Relaxed point defects in B4AsP3 (P3m1)

Each is one defect in a periodic cell, named by the atoms that it adds and removes. Nearby atoms may have rearranged, and its site needn't be the most stable one. Unless it was free, the lattice is the bulk crystal's, which may come from another functional.

One interstitial As atom (As10B36P27, charge +3), loosely relaxed in r2SCAN+rVV10:
73
Lattice="9.6904 0 0 4.8452 8.3921 0 0 0 10.7225" pbc="T T T"
As 3.269 1.885 2.042
As 9.698 1.895 2.036
As 6.492 7.449 2.04
As 6.469 1.882 2.062
As 4.866 4.655 2.066
As 8.094 4.671 2.068
As 11.335 4.67 2.072
As 9.712 7.48 2.073
As 12.932 7.464 2.064
B 1.63 0.941 2.668
B 4.866 0.949 2.821
B 8.097 0.946 2.774
B 3.254 3.737 2.822
B 6.485 3.741 2.816
B 9.715 3.749 2.81
B 4.869 6.535 2.776
B 8.105 6.537 2.809
B 11.322 6.535 2.812
As 1.746 1.007 4.676
P 8.002 1.014 4.71
P 4.873 6.406 4.708
P 4.881 0.95 4.779
P 3.264 3.747 4.778
P 6.493 3.743 4.769
P 9.719 3.796 4.759
P 8.151 6.515 4.755
P 11.288 6.515 4.756
B 12.914 7.458 5.441
B 3.351 1.93 5.496
B 6.445 1.894 5.467
B 9.649 1.956 5.463
B 4.868 4.626 5.467
B 8.095 4.672 5.452
B 11.34 4.669 5.457
B 6.516 7.374 5.461
B 9.717 7.482 5.454
P 4.889 8.391 6.072
P 3.274 1.887 7.448
P 6.467 1.881 7.436
P 4.866 4.653 7.436
P 8.096 4.672 7.428
P 11.334 4.673 7.432
P 9.717 7.472 7.43
P 9.699 1.938 7.499
P 6.534 7.426 7.505
P 12.895 7.446 7.492
B 4.873 0.94 8.094
B 1.663 0.959 8.086
B 8.069 0.962 8.104
B 3.253 3.747 8.098
B 6.489 3.744 8.091
B 9.719 3.799 8.108
B 4.867 6.505 8.107
B 8.156 6.516 8.108
B 11.286 6.516 8.107
P 1.64 0.943 10.075
P 4.871 0.942 10.068
P 8.09 0.946 10.08
P 3.255 3.743 10.071
P 6.486 3.742 10.071
P 9.716 3.753 10.08
P 4.866 6.529 10.086
P 8.113 6.532 10.08
P 11.32 6.535 10.084
B 3.26 1.878 10.687
B 6.475 1.877 10.702
B 9.704 1.88 10.684
B 4.867 4.663 10.707
B 8.095 4.669 10.711
B 11.332 4.668 10.714
B 6.485 7.458 10.688
B 9.712 7.476 10.716
B 12.939 7.468 10.703

One interstitial As atom (As10B36P27, charge -1), loosely relaxed in r2SCAN+rVV10:
73
Lattice="9.6904 0 0 4.8452 8.3921 0 0 0 10.7225" pbc="T T T"
B 6.478 1.862 0.009
B 11.324 4.646 0.026
B 4.871 4.667 0.001
B 8.091 4.659 0.028
B 12.93 7.45 0.043
B 9.703 7.457 0.018
As 3.396 1.927 1.898
As 9.723 1.856 2.028
As 6.517 1.86 2.096
As 11.337 4.643 2.124
As 4.895 4.697 2.086
As 8.104 4.657 2.116
As 6.505 7.468 2.082
As 9.717 7.458 2.108
As 12.945 7.451 2.142
B 1.788 1 2.484
B 4.896 0.942 2.822
B 3.298 3.746 2.837
B 6.485 3.73 2.847
B 8.126 0.93 2.877
B 9.717 3.698 2.857
B 4.893 6.549 2.879
B 8.099 6.532 2.855
B 11.323 6.514 2.862
As 1.941 1.808 4.265
P 4.859 0.939 4.789
P 7.929 0.923 4.841
P 6.474 3.729 4.811
P 9.698 3.659 4.823
P 3.343 3.793 4.826
P 4.815 6.445 4.835
P 8.045 6.54 4.817
P 11.263 6.49 4.819
P 0.626 0.347 4.904
B 6.392 1.854 5.456
B 3.449 1.971 5.498
B 11.316 4.624 5.467
B 4.885 4.661 5.483
B 8.082 4.659 5.464
B 12.854 7.413 5.485
B 9.658 7.459 5.46
B 9.375 1.868 5.648
B 6.401 7.273 5.598
P 6.442 1.849 7.427
P 3.231 1.859 7.419
P 11.303 4.648 7.443
P 4.85 4.653 7.442
P 8.072 4.652 7.444
P 9.683 7.445 7.441
P 9.629 1.865 7.522
P 6.457 7.412 7.502
P 12.907 7.44 7.458
B 1.605 0.924 8.069
B 4.85 0.918 8.081
B 8.043 0.908 8.13
B 3.233 3.732 8.084
B 6.463 3.716 8.104
B 9.686 3.736 8.129
B 4.835 6.513 8.132
B 8.085 6.507 8.132
B 11.302 6.513 8.116
P 4.889 0.923 10.042
P 3.26 3.753 10.047
P 1.645 0.939 10.058
P 8.076 0.917 10.094
P 6.483 3.728 10.087
P 9.703 3.739 10.097
P 4.857 6.53 10.1
P 8.099 6.517 10.1
P 11.318 6.516 10.106
B 3.307 1.891 10.6
B 9.688 1.865 10.688
B 6.481 7.449 10.717

One interstitial As atom (As10B36P27, charge -3), loosely relaxed in r2SCAN+rVV10:
73
Lattice="9.6904 0 0 4.8452 8.3921 0 0 0 10.7225" pbc="T T T"
B 3.241 1.866 0.044
B 6.448 1.885 0.047
B 9.714 1.867 0.022
B 4.851 4.679 0.025
B 8.089 4.654 0.025
B 11.325 4.676 0.022
B 6.48 7.447 0.024
B 9.703 7.458 0.026
As 3.23 1.868 2.135
As 6.455 1.868 2.126
As 9.693 1.868 2.118
As 4.854 4.663 2.122
As 8.075 4.667 2.101
As 11.323 4.666 2.095
As 6.47 7.468 2.117
As 9.697 7.466 2.104
As 12.931 7.454 2.089
B 9.701 3.759 2.825
B 11.306 6.525 2.842
B 1.614 0.939 2.904
B 4.844 0.933 2.884
B 8.07 0.927 2.862
B 3.238 3.737 2.888
B 6.472 3.73 2.883
B 4.867 6.529 2.871
B 8.088 6.533 2.855
P 4.831 0.924 4.843
P 8.062 0.909 4.824
P 6.474 3.725 4.849
P 9.696 3.772 4.759
P 4.875 6.514 4.835
P 8.09 6.536 4.806
P 11.305 6.499 4.794
P 1.602 0.94 4.883
P 3.236 3.731 4.854
B 9.619 1.925 5.448
B 6.451 1.847 5.501
B 3.223 1.861 5.507
B 4.861 4.646 5.502
B 8.09 4.681 5.482
B 11.3 4.655 5.486
B 6.505 7.438 5.525
B 9.7 7.44 5.486
B 12.909 7.369 5.457
P 9.034 2.462 7.203
P 12.824 6.784 7.268
As 9.561 0.255 7.489
P 3.2 1.839 7.479
P 6.393 1.842 7.473
P 4.878 4.629 7.468
P 8.113 4.669 7.475
P 11.296 4.653 7.47
P 6.697 7.297 7.506
P 9.709 7.432 7.472
B 4.807 0.919 8.118
B 3.225 3.717 8.116
B 6.461 3.721 8.113
B 4.944 6.459 8.128
B 11.213 6.466 8.14
B 1.768 0.748 8.19
B 8.016 1.229 8.24
B 9.74 3.849 8.175
B 8.199 6.464 8.154
P 1.652 0.911 10.103
P 4.845 0.935 10.101
P 8.077 1.001 10.12
P 3.241 3.734 10.097
P 6.462 3.748 10.094
P 9.719 3.737 10.103
P 4.863 6.546 10.076
P 8.11 6.522 10.101
P 11.312 6.539 10.089
B 12.929 7.477 10.692

One interstitial As atom (As10B36P27, charge +2, atomic moments summing to 0.5 μB), loosely relaxed in r2SCAN+rVV10:
73
Lattice="9.6904 0 0 4.8452 8.3921 0 0 0 10.7225" pbc="T T T"
B 9.712 7.474 0.001
As 3.277 1.889 2.036
As 9.703 1.889 2.049
As 6.491 7.456 2.049
As 6.472 1.885 2.062
As 4.868 4.66 2.064
As 8.099 4.674 2.071
As 11.333 4.669 2.076
As 9.712 7.479 2.077
As 12.93 7.464 2.075
B 1.647 0.949 2.682
B 8.092 0.948 2.785
B 4.87 0.95 2.824
B 3.257 3.74 2.822
B 6.488 3.745 2.817
B 9.715 3.748 2.816
B 4.869 6.533 2.785
B 8.105 6.538 2.813
B 11.317 6.532 2.819
As 1.791 1.033 4.677
P 7.976 1.006 4.713
P 4.859 6.404 4.708
P 4.885 0.953 4.783
P 6.492 3.746 4.773
P 3.267 3.752 4.781
P 9.717 3.794 4.765
P 8.148 6.516 4.761
P 11.262 6.503 4.764
B 3.385 1.947 5.503
B 6.436 1.895 5.469
B 9.641 1.99 5.489
B 4.865 4.626 5.47
B 8.095 4.673 5.461
B 11.334 4.661 5.467
B 6.558 7.356 5.503
B 12.837 7.419 5.483
B 9.704 7.479 5.466
P 0.025 0 5.714
P 6.475 1.877 7.442
P 4.867 4.664 7.443
P 8.102 4.674 7.442
P 11.327 4.671 7.446
P 9.712 7.466 7.446
P 3.277 1.887 7.454
P 9.703 1.921 7.485
P 6.527 7.434 7.489
P 12.897 7.444 7.485
B 4.877 0.94 8.097
B 8.083 0.95 8.095
B 1.658 0.953 8.075
B 3.256 3.749 8.098
B 6.489 3.743 8.089
B 9.718 3.772 8.116
B 4.868 6.523 8.096
B 8.134 6.524 8.122
B 11.297 6.521 8.121
P 1.645 0.945 10.065
P 4.875 0.942 10.071
P 8.093 0.944 10.074
P 3.257 3.746 10.071
P 6.487 3.742 10.07
P 9.716 3.748 10.086
P 4.868 6.533 10.076
P 8.113 6.532 10.088
P 11.32 6.534 10.094
B 3.263 1.879 10.688
B 6.48 1.877 10.704
B 9.708 1.875 10.693
B 4.869 4.668 10.706
B 8.097 4.668 10.716
B 11.331 4.666 10.72
B 6.484 7.461 10.694
B 12.94 7.467 10.71

One interstitial As atom (As10B36P27, charge -2, atomic moments summing to 0.4 μB), loosely relaxed in r2SCAN+rVV10:
73
Lattice="9.6904 0 0 4.8452 8.3921 0 0 0 10.7225" pbc="T T T"
B 3.239 1.857 0.048
B 9.721 1.872 0.029
B 4.848 4.664 0.03
B 8.086 4.652 0.03
B 11.33 4.678 0.027
B 6.476 7.441 0.034
B 9.704 7.457 0.029
B 6.45 1.88 0.053
As 3.228 1.865 2.135
As 6.454 1.866 2.129
As 9.694 1.871 2.122
As 4.854 4.656 2.122
As 8.075 4.666 2.105
As 11.328 4.667 2.099
As 6.471 7.463 2.12
As 9.699 7.467 2.106
As 12.938 7.458 2.093
B 9.704 3.76 2.825
B 11.311 6.528 2.837
B 1.614 0.936 2.896
B 4.843 0.933 2.883
B 8.07 0.93 2.858
B 3.24 3.732 2.887
B 6.473 3.729 2.882
B 4.87 6.523 2.863
B 8.091 6.534 2.853
P 4.832 0.929 4.841
P 8.058 0.914 4.818
P 6.479 3.724 4.845
P 9.7 3.779 4.76
P 4.881 6.507 4.823
P 8.095 6.539 4.804
P 11.305 6.505 4.788
P 1.604 0.941 4.87
P 3.236 3.73 4.853
B 9.618 1.927 5.443
B 12.924 7.38 5.443
B 6.45 1.85 5.499
B 3.216 1.861 5.506
B 4.862 4.643 5.501
B 8.09 4.687 5.482
B 11.305 4.663 5.487
B 6.499 7.443 5.514
B 9.704 7.448 5.485
P 9.028 2.497 7.206
P 12.887 6.737 7.24
As 9.549 0.322 7.41
P 3.176 1.831 7.481
P 6.382 1.835 7.471
P 4.874 4.594 7.472
P 8.097 4.679 7.476
P 11.305 4.666 7.473
P 6.658 7.304 7.501
P 9.713 7.436 7.472
B 4.793 0.914 8.124
B 3.219 3.701 8.125
B 6.456 3.7 8.121
B 4.949 6.409 8.132
B 11.256 6.484 8.147
B 1.73 0.744 8.201
B 8.014 1.26 8.24
B 9.739 3.874 8.186
B 8.18 6.471 8.155
P 1.644 0.905 10.117
P 4.847 0.931 10.106
P 8.084 1.007 10.125
P 3.238 3.723 10.104
P 6.462 3.736 10.101
P 9.721 3.744 10.114
P 4.861 6.528 10.089
P 8.106 6.517 10.109
P 11.322 6.542 10.096
B 12.935 7.483 10.7

One interstitial B atom (As9B37P27, charge +1), loosely relaxed in r2SCAN+rVV10:
73
Lattice="9.6904 0 0 4.8452 8.3921 0 0 0 10.7225" pbc="T T T"
B 6.448 1.867 0.005
B 4.841 4.65 0.005
B 8.07 4.659 0.006
B 11.3 4.655 0.003
B 12.904 7.449 0.003
B 9.682 7.457 0.004
As 3.216 1.857 2.094
As 6.453 1.868 2.085
As 9.676 1.855 2.093
As 4.845 4.654 2.085
As 8.075 4.662 2.102
As 11.303 4.656 2.091
As 12.902 7.45 2.088
As 6.444 7.451 2.094
As 9.684 7.46 2.092
B 1.593 0.92 2.85
B 4.846 0.935 2.827
B 8.061 0.924 2.826
B 3.233 3.73 2.828
B 6.461 3.73 2.836
B 9.694 3.721 2.838
B 4.829 6.519 2.826
B 8.069 6.535 2.839
B 11.293 6.521 2.838
P 4.887 0.943 4.783
P 8.046 0.912 4.786
P 1.767 1.013 4.83
P 6.471 3.736 4.795
P 9.714 3.72 4.8
P 3.26 3.76 4.786
P 4.818 6.516 4.784
P 8.083 6.549 4.801
P 11.291 6.519 4.797
B 9.612 1.821 5.483
B 3.351 1.93 5.457
B 6.472 1.867 5.453
B 4.855 4.671 5.454
B 8.082 4.664 5.46
B 11.318 4.651 5.458
B 6.393 7.419 5.475
B 12.902 7.448 5.453
B 9.689 7.474 5.457
B 0.941 0.551 6.449
P 3.325 1.914 7.425
P 6.455 1.864 7.436
P 4.843 4.657 7.437
P 8.077 4.662 7.436
P 11.32 4.657 7.437
P 6.408 7.35 7.45
P 9.696 7.473 7.437
P 12.908 7.453 7.432
P 9.564 1.876 7.452
B 1.701 0.984 7.981
B 4.872 0.941 8.108
B 8.028 0.914 8.113
B 3.249 3.747 8.108
B 6.464 3.732 8.099
B 9.715 3.748 8.109
B 4.805 6.498 8.115
B 8.104 6.542 8.107
B 11.298 6.523 8.096
P 1.59 0.92 10.032
P 4.842 0.932 10.087
P 8.053 0.924 10.091
P 3.228 3.727 10.086
P 6.459 3.73 10.083
P 9.688 3.729 10.089
P 4.828 6.513 10.092
P 8.073 6.528 10.088
P 11.295 6.522 10.081
B 3.207 1.851 10.7
B 9.674 1.851 10.707
B 6.442 7.453 10.708

One interstitial B atom (As9B37P27, charge +2, atomic moments summing to 0.6 μB), loosely relaxed in r2SCAN+rVV10:
73
Lattice="9.6904 0 0 4.8452 8.3921 0 0 0 10.7225" pbc="T T T"
B 6.449 1.856 0.005
B 9.697 1.86 0.003
B 8.073 4.645 0.005
B 12.922 7.453 0.005
As 3.227 2.031 2.005
As 6.438 1.871 2.102
As 9.696 1.882 2.1
As 8.066 4.627 2.088
As 4.863 4.706 2.076
As 11.286 4.702 2.079
As 6.478 7.435 2.07
As 9.673 7.426 2.073
As 12.921 7.473 2.089
B 8.07 0.938 2.849
B 6.438 3.726 2.848
B 9.701 3.739 2.846
B 3.233 3.837 2.842
B 8.074 6.49 2.834
B 4.849 6.561 2.842
B 11.308 6.558 2.845
B 1.653 0.89 2.868
B 4.78 0.874 2.894
B 3.225 0.988 3.754
P 8.089 0.935 4.808
P 6.464 3.749 4.804
P 9.694 3.749 4.801
P 3.234 3.779 4.794
P 4.844 6.527 4.8
P 8.082 6.522 4.795
P 11.321 6.529 4.804
P 1.556 0.87 4.851
P 4.936 0.885 4.868
B 3.25 1.888 5.403
B 6.506 1.905 5.484
B 9.668 1.903 5.481
B 4.85 4.67 5.465
B 8.075 4.662 5.468
B 11.299 4.669 5.467
B 6.46 7.412 5.478
B 9.699 7.423 5.482
B 12.927 7.463 5.469
P 3.231 1.835 7.427
P 4.847 4.657 7.44
P 8.074 4.651 7.447
P 11.304 4.659 7.442
P 12.922 7.455 7.447
P 6.467 1.864 7.455
P 9.685 1.864 7.453
P 6.46 7.432 7.451
P 9.695 7.432 7.454
B 1.613 0.914 8.077
B 4.853 0.915 8.08
B 8.078 0.926 8.108
B 3.232 3.72 8.066
B 6.459 3.726 8.104
B 9.696 3.728 8.102
B 4.843 6.52 8.1
B 8.08 6.511 8.104
B 11.317 6.521 8.103
P 1.606 0.913 10.067
P 4.857 0.911 10.069
P 8.078 0.928 10.097
P 3.23 3.734 10.063
P 6.459 3.726 10.086
P 9.692 3.727 10.083
P 4.843 6.524 10.078
P 8.078 6.51 10.082
P 11.314 6.524 10.081
B 3.229 1.841 10.637
B 4.845 4.66 10.714
B 11.3 4.659 10.716
B 6.461 7.443 10.711
B 9.689 7.442 10.714

P in place of one B atom (As9B35P28, charge +2), loosely relaxed in r2SCAN+rVV10:
72
Lattice="9.6904 0 0 4.8452 8.3921 0 0 0 10.7225" pbc="T T T"
B 9.69 1.864 0.008
B 9.69 7.459 0.001
As 3.239 1.869 2.078
As 6.45 1.872 2.077
As 9.691 1.866 2.102
As 4.841 4.659 2.086
As 8.059 4.669 2.076
As 11.315 4.669 2.078
As 6.459 7.442 2.076
As 12.923 7.444 2.078
As 9.692 7.462 2.086
B 1.628 0.92 2.8
B 4.847 0.935 2.832
B 8.065 0.925 2.801
B 3.228 3.728 2.831
B 6.459 3.731 2.831
B 9.688 3.75 2.799
B 4.847 6.524 2.83
B 8.08 6.53 2.829
B 11.307 6.53 2.832
P 1.761 0.837 4.739
P 7.944 0.853 4.738
P 9.683 3.908 4.739
P 4.852 0.932 4.793
P 3.229 3.729 4.787
P 6.452 3.734 4.788
P 4.845 6.516 4.787
P 8.084 6.533 4.79
P 11.306 6.535 4.793
B 3.256 1.869 5.469
B 6.438 1.877 5.469
P 9.7 1.874 5.468
B 4.837 4.655 5.461
B 8.042 4.677 5.474
B 11.325 4.682 5.47
B 6.457 7.422 5.473
B 12.922 7.43 5.47
B 9.692 7.462 5.463
P 3.237 1.865 7.448
P 6.453 1.867 7.448
P 4.842 4.659 7.439
P 11.309 4.668 7.449
P 9.691 7.46 7.441
P 12.92 7.451 7.448
P 8.066 4.668 7.451
P 6.46 7.448 7.451
P 9.691 1.866 7.628
B 1.644 0.916 8.12
B 4.848 0.93 8.102
B 8.052 0.919 8.12
B 3.232 3.732 8.098
B 6.458 3.733 8.099
B 9.691 3.765 8.122
B 4.847 6.523 8.098
B 8.083 6.533 8.103
B 11.304 6.533 8.102
P 1.626 0.926 10.106
P 4.847 0.932 10.083
P 8.069 0.928 10.106
P 3.232 3.731 10.081
P 6.458 3.733 10.081
P 9.691 3.743 10.107
P 4.846 6.524 10.081
P 8.08 6.53 10.084
P 11.306 6.53 10.083
B 3.234 1.865 10.72
B 6.453 1.867 10.719
B 4.842 4.659 10.721
B 8.066 4.666 10.72
B 11.309 4.665 10.721
B 6.459 7.449 10.719
B 12.92 7.45 10.72

P in place of one B atom (As9B35P28, charge +1, atomic moments summing to 0.4 μB), loosely relaxed in r2SCAN+rVV10:
72
Lattice="9.6904 0 0 4.8452 8.3921 0 0 0 10.7225" pbc="T T T"
B 9.691 1.862 0.02
B 4.842 4.663 -0.001
B 8.068 4.665 0.002
B 11.309 4.665 0
B 6.46 7.452 0
B 9.691 7.46 0.004
As 3.242 1.871 2.08
As 6.448 1.873 2.077
As 9.69 1.854 2.129
As 4.843 4.668 2.09
As 8.065 4.668 2.085
As 11.313 4.668 2.082
As 6.464 7.449 2.083
As 12.915 7.45 2.077
As 9.692 7.465 2.092
B 1.648 0.923 2.82
B 4.848 0.94 2.839
B 8.042 0.921 2.815
B 3.232 3.733 2.834
B 6.458 3.734 2.834
B 9.691 3.745 2.811
B 4.845 6.537 2.833
B 8.081 6.53 2.837
B 11.306 6.53 2.837
P 7.832 0.835 4.731
P 1.833 0.854 4.75
P 4.851 0.94 4.798
P 3.237 3.732 4.793
P 6.449 3.733 4.792
P 9.691 3.86 4.755
P 4.843 6.546 4.791
P 8.087 6.526 4.798
P 11.304 6.525 4.798
P 9.712 1.808 5.434
B 3.277 1.87 5.468
B 6.409 1.877 5.467
B 4.84 4.675 5.453
B 8.055 4.663 5.469
B 11.314 4.666 5.466
B 6.471 7.436 5.469
B 12.901 7.434 5.464
B 9.692 7.462 5.462
P 3.24 1.861 7.44
P 6.451 1.865 7.44
P 4.842 4.665 7.432
P 8.071 4.664 7.447
P 11.306 4.663 7.443
P 6.463 7.454 7.446
P 9.69 7.46 7.441
P 12.917 7.457 7.441
P 9.698 1.868 7.588
B 1.644 0.924 8.115
B 4.85 0.933 8.101
B 8.056 0.928 8.108
B 3.233 3.731 8.092
B 6.457 3.734 8.094
B 9.692 3.756 8.124
B 4.846 6.529 8.093
B 8.083 6.531 8.103
B 11.305 6.531 8.099
P 1.626 0.93 10.104
P 4.848 0.933 10.081
P 8.07 0.933 10.099
P 3.233 3.733 10.077
P 6.459 3.734 10.078
P 9.691 3.74 10.108
P 4.847 6.528 10.078
P 8.08 6.53 10.085
P 11.306 6.53 10.081
B 3.237 1.868 10.721
B 6.452 1.87 10.72
B 12.919 7.452 10.718

As in place of one B atom (As10B35P27, charge +2), loosely relaxed in r2SCAN+rVV10:
72
Lattice="9.6904 0 0 4.8452 8.3921 0 0 0 10.7225" pbc="T T T"
B 3.265 1.863 0.012
B 6.43 1.874 0.012
B 4.835 4.655 0.005
B 8.04 4.685 0.02
B 11.323 4.694 0.014
B 6.461 7.417 0.019
B 12.915 7.427 0.013
B 9.693 7.462 0.009
As 9.706 1.876 0.064
As 3.235 1.863 2.099
As 6.455 1.867 2.099
As 4.839 4.659 2.089
As 8.062 4.667 2.105
As 11.307 4.668 2.102
As 6.459 7.446 2.104
As 9.691 7.46 2.093
As 12.92 7.451 2.099
As 9.691 1.864 2.391
B 4.848 0.929 2.838
B 3.23 3.729 2.835
B 6.453 3.732 2.836
B 4.844 6.521 2.836
B 8.083 6.532 2.841
B 11.303 6.532 2.839
B 1.658 0.903 2.879
B 8.036 0.908 2.879
B 9.687 3.782 2.88
P 1.635 0.92 4.837
P 4.847 0.933 4.798
P 8.059 0.923 4.836
P 3.23 3.731 4.796
P 6.457 3.733 4.796
P 9.689 3.755 4.836
P 4.845 6.524 4.796
P 8.079 6.53 4.799
P 11.305 6.53 4.798
B 3.239 1.867 5.456
B 6.448 1.87 5.455
B 9.69 1.865 5.468
B 4.84 4.66 5.452
B 8.061 4.67 5.455
B 11.311 4.67 5.456
B 6.459 7.444 5.455
B 12.918 7.446 5.455
B 9.689 7.46 5.455
P 3.243 1.871 7.425
P 6.446 1.874 7.424
P 4.841 4.661 7.433
P 8.058 4.673 7.423
P 11.315 4.673 7.425
P 6.459 7.442 7.423
P 12.92 7.445 7.425
P 9.691 7.462 7.435
P 9.691 1.867 7.455
B 1.637 0.919 8.055
B 4.848 0.937 8.095
B 8.06 0.925 8.056
B 3.228 3.731 8.091
B 6.459 3.734 8.091
B 9.688 3.76 8.055
B 4.847 6.527 8.09
B 8.078 6.532 8.092
B 11.308 6.532 8.094
P 1.802 0.81 10.008
P 7.909 0.834 10.008
P 9.68 3.959 10.007
P 4.853 0.935 10.08
P 3.225 3.728 10.071
P 6.452 3.734 10.071
P 4.844 6.518 10.07
P 8.082 6.533 10.077
P 11.309 6.535 10.079

As in place of one B atom (As10B35P27, charge +1, atomic moments summing to 0.5 μB), loosely relaxed in r2SCAN+rVV10:
72
Lattice="9.6904 0 0 4.8452 8.3921 0 0 0 10.7225" pbc="T T T"
As 9.696 1.834 0.005
B 3.274 1.867 0.012
B 6.413 1.872 0.009
B 8.049 4.682 0.016
B 11.319 4.69 0.012
B 6.468 7.426 0.014
B 12.901 7.425 0.009
B 9.691 7.462 0.008
As 3.235 1.861 2.095
As 6.457 1.865 2.094
As 4.84 4.662 2.082
As 8.068 4.668 2.103
As 11.305 4.67 2.099
As 6.461 7.455 2.1
As 9.69 7.461 2.094
As 12.92 7.459 2.095
As 9.698 1.878 2.34
B 4.849 0.933 2.841
B 3.231 3.731 2.832
B 6.454 3.733 2.834
B 4.845 6.525 2.833
B 8.08 6.533 2.844
B 11.305 6.535 2.842
B 1.651 0.913 2.88
B 8.05 0.92 2.874
B 9.69 3.78 2.885
P 1.633 0.924 4.836
P 4.847 0.932 4.799
P 8.062 0.926 4.833
P 3.231 3.731 4.794
P 6.458 3.733 4.795
P 9.69 3.751 4.84
P 4.846 6.526 4.794
P 8.079 6.53 4.802
P 11.305 6.53 4.8
B 3.24 1.868 5.458
B 6.448 1.87 5.457
B 9.691 1.864 5.482
B 4.841 4.661 5.454
B 8.063 4.669 5.462
B 11.312 4.669 5.46
B 6.46 7.445 5.459
B 12.918 7.447 5.456
B 9.689 7.46 5.463
P 3.246 1.869 7.428
P 6.442 1.87 7.425
P 4.842 4.663 7.437
P 8.062 4.671 7.431
P 11.314 4.671 7.43
P 6.462 7.443 7.428
P 12.914 7.444 7.425
P 9.69 7.462 7.444
P 9.69 1.861 7.481
B 1.657 0.916 8.063
B 4.847 0.939 8.102
B 8.035 0.915 8.059
B 3.231 3.731 8.094
B 6.459 3.732 8.094
B 9.693 3.765 8.069
B 4.845 6.532 8.093
B 8.077 6.53 8.1
B 11.309 6.53 8.101
P 1.872 0.808 9.995
P 7.801 0.792 9.981
P 9.693 3.961 10.014
P 4.85 0.942 10.086
P 3.232 3.733 10.076
P 6.455 3.731 10.075
P 4.841 6.536 10.074
P 8.076 6.527 10.086
P 11.31 6.529 10.087
B 4.84 4.667 10.717

B in place of one As atom (As18B77P57, charge -2), relaxed in r2SCAN+rVV10:
152
Lattice="-3.2301 -5.5948 10.7225 -8.0753 -2.7974 -10.7225 1.6151 -13.9869 0" pbc="T T T"
B -6.459 -14.918 -8.614
As -6.459 -9.329 -8.628
As -8.072 -6.519 -8.63
As -6.484 -3.664 -8.623
B -5.042 -15.738 -7.961
B -6.462 -13.279 -7.96
B -8.068 -10.286 -7.891
B -6.459 -7.46 -7.887
B -8.075 -4.656 -7.894
P -8.044 -15.833 -5.97
P -4.88 -15.831 -5.971
P -6.463 -13.093 -5.97
P -3.236 -13.057 -5.931
P -8.074 -10.269 -5.927
P -4.852 -10.27 -5.929
P -6.464 -7.459 -5.924
P -8.078 -4.656 -5.931
P -4.856 -4.651 -5.928
B -8.071 -17.698 -5.271
B -3.25 -14.923 -5.274
B -8.063 -12.136 -5.275
B -4.859 -12.137 -5.275
B -6.461 -9.326 -5.266
B -3.235 -9.327 -5.267
B -8.077 -6.521 -5.262
B -4.848 -6.52 -5.266
B -6.468 -3.709 -5.275
B -6.461 -14.919 -5.238
P -8.077 -17.712 -3.283
P -4.847 -17.707 -3.29
P -6.46 -14.918 -3.276
P -3.234 -14.918 -3.289
P -8.069 -12.123 -3.29
P -4.848 -12.125 -3.29
P -1.609 -12.123 -3.277
P -9.689 -9.317 -3.276
P -6.461 -9.322 -3.283
P -3.229 -9.326 -3.284
P -8.08 -6.524 -3.277
P -4.846 -6.522 -3.283
P -3.228 -3.725 -3.283
B -6.46 -18.643 -2.623
B -8.073 -15.852 -2.614
B -4.846 -15.848 -2.618
B -9.687 -13.056 -2.627
B -6.46 -13.055 -2.617
B -3.23 -13.053 -2.623
B -8.076 -10.258 -2.621
B -4.847 -10.259 -2.625
B -1.614 -10.256 -2.621
B -9.696 -7.454 -2.596
B -6.463 -7.456 -2.62
B -3.231 -7.458 -2.626
B -4.848 -4.655 -2.624
B -1.613 -4.661 -2.624
B -3.231 -1.86 -2.62
P -9.69 -18.687 -0.596
P -6.469 -18.649 -0.637
P -8.077 -15.86 -0.631
P -4.846 -15.85 -0.636
P -1.609 -15.843 -0.632
P -9.69 -13.054 -0.64
P -6.462 -13.053 -0.634
P -3.224 -13.05 -0.635
P 0.035 -13.033 -0.597
P -4.847 -10.255 -0.638
P -1.609 -10.26 -0.635
P -8.084 -10.25 -0.634
P -6.469 -7.452 -0.634
P -3.23 -7.459 -0.639
P 0.002 -7.468 -0.633
P -9.726 -7.437 -0.596
P -4.847 -4.658 -0.637
P -1.614 -4.661 -0.637
B -8.081 -17.721 0.016
B -4.849 -17.715 0.006
B -9.689 -14.919 0.006
B -6.463 -14.919 0.009
B -3.23 -14.916 0.007
B 0.004 -14.909 0.013
B -8.075 -12.117 0.007
B -4.843 -12.121 0.007
B -1.607 -12.123 0.013
B -9.693 -9.313 0.014
B -6.462 -9.32 0.004
B -3.227 -9.325 0.003
B 0.007 -9.33 0.014
B -8.084 -6.524 0.013
B -4.846 -6.525 0.004
B -1.612 -6.527 0.004
B -3.228 -3.725 0.006
B 0.003 -3.724 0.003
B -9.691 -20.512 0.225
As -6.529 -20.522 2.1
As -8.118 -17.771 2.102
As -4.849 -17.717 2.094
As -6.469 -14.927 2.097
As -3.221 -14.914 2.095
As 0.028 -14.852 2.1
As -8.078 -12.104 2.095
As -4.829 -12.123 2.095
As -1.544 -12.131 2.099
As 0.045 -9.377 2.1
As -6.465 -9.316 2.094
As -3.224 -9.328 2.092
As -4.857 -6.521 2.094
As -1.607 -6.538 2.095
As -3.219 -3.714 2.096
B -6.464 -18.651 2.829
B -8.085 -15.883 2.832
B -4.843 -15.849 2.837
B -1.59 -15.827 2.833
B -6.46 -13.052 2.835
B -3.198 -13.046 2.832
B 0.2 -12.939 2.762
B -4.849 -10.254 2.835
B -1.61 -10.259 2.827
B -8.096 -10.231 2.832
B -3.238 -7.46 2.834
B -6.49 -7.446 2.831
B -4.841 -4.652 2.836
B -1.609 -4.667 2.836
P -3.229 -18.646 4.8
P -4.845 -15.853 4.8
P -1.607 -15.844 4.798
P -6.463 -13.054 4.798
P -3.219 -13.053 4.795
P -4.848 -10.255 4.798
P -1.611 -10.26 4.79
P -6.473 -7.454 4.795
P -3.233 -7.46 4.799
P -1.615 -4.662 4.8
B -1.597 -12.126 5.448
B -4.848 -17.719 5.46
B -1.613 -17.712 5.463
B -3.227 -14.919 5.461
B -4.841 -12.123 5.456
B -6.464 -9.321 5.457
B -3.227 -9.327 5.455
B -4.849 -6.526 5.46
B -1.612 -6.529 5.46
P -1.612 -17.713 7.449
P -3.222 -14.922 7.446
P -4.84 -12.122 7.439
P -1.607 -12.124 7.433
P -3.226 -9.323 7.437
P -4.844 -6.518 7.446
B -3.222 -18.642 8.126
B -1.611 -15.856 8.126
B -3.225 -13.055 8.101
B -3.23 -7.459 8.101
P -3.23 -7.45 10.087
